Relaxed structures: Mo(110) on Ti-ended Ti2GaC(0001) (211 MAX structure)

The metal film is strained to fit the substrate, and the learned potential PET-MAD placed it. DFT then relaxed the substrate's upper half and the film's two nearest planes, with the rest of the film rigid.

The substrate's slab alone (10 C, 10 Ga and 20 Ti atoms), relaxed in r2SCAN+rVV10:
40
Lattice="4.5918 2.6511 0 -6.1224 5.3021 0 0 0 31.3596" pbc="T T F"
Ga 1.53 0.884 5.5
Ga -3.062 3.535 5.5
Ga -0.001 3.535 5.5
Ga 3.06 3.535 5.5
Ga -1.532 6.186 5.5
Ti 0 1.768 7.637
Ti 3.062 1.768 7.637
Ti -4.591 4.419 7.637
Ti -1.53 4.419 7.637
Ti 1.531 4.419 7.637
C 0 0 8.8
C -1.53 2.651 8.8
C 1.531 2.651 8.8
C -3.061 5.302 8.8
C 0 5.302 8.8
Ti 1.531 0.884 9.931
Ti -3.061 3.535 9.931
Ti 0 3.535 9.931
Ti 3.061 3.535 9.931
Ti -1.531 6.186 9.931
Ga 0 1.767 12.116
Ga 3.061 1.767 12.116
Ga -4.592 4.418 12.116
Ga -1.531 4.418 12.116
Ga 1.531 4.418 12.116
Ti 1.53 0.884 14.291
Ti -3.062 3.535 14.291
Ti -0.001 3.535 14.291
Ti 3.06 3.535 14.291
Ti -1.532 6.186 14.291
C -0.001 0.001 15.458
C -1.532 2.652 15.458
C 1.529 2.652 15.458
C -3.062 5.303 15.458
C -0.001 5.303 15.458
Ti -0.001 1.768 16.573
Ti 3.06 1.768 16.573
Ti -4.593 4.419 16.573
Ti -1.531 4.419 16.573
Ti 1.53 4.419 16.573

The strained film alone (24 Mo atoms), relaxed in r2SCAN+rVV10:
24
Lattice="4.5918 2.6511 0 -6.1224 5.3021 0 0 0 31.3596" pbc="T T F"
Mo -0.196 0.595 18.846
Mo 2.1 1.921 18.846
Mo -2.237 2.363 18.846
Mo 0.059 3.688 18.846
Mo -4.278 4.13 18.846
Mo -1.982 5.455 18.846
Mo -0.069 2.135 21.02
Mo 2.227 3.46 21.02
Mo -2.11 3.902 21.02
Mo 0.186 5.228 21.02
Mo -4.151 5.67 21.02
Mo -1.855 6.995 21.02
Mo -0.196 0.589 23.277
Mo 2.1 1.914 23.277
Mo -2.237 2.356 23.277
Mo 0.059 3.682 23.277
Mo -4.277 4.124 23.277
Mo -1.982 5.449 23.277
Mo -0.068 2.135 25.5
Mo 2.228 3.461 25.5
Mo -2.109 3.903 25.5
Mo 0.187 5.228 25.5
Mo -4.15 5.67 25.5
Mo -1.854 6.996 25.5
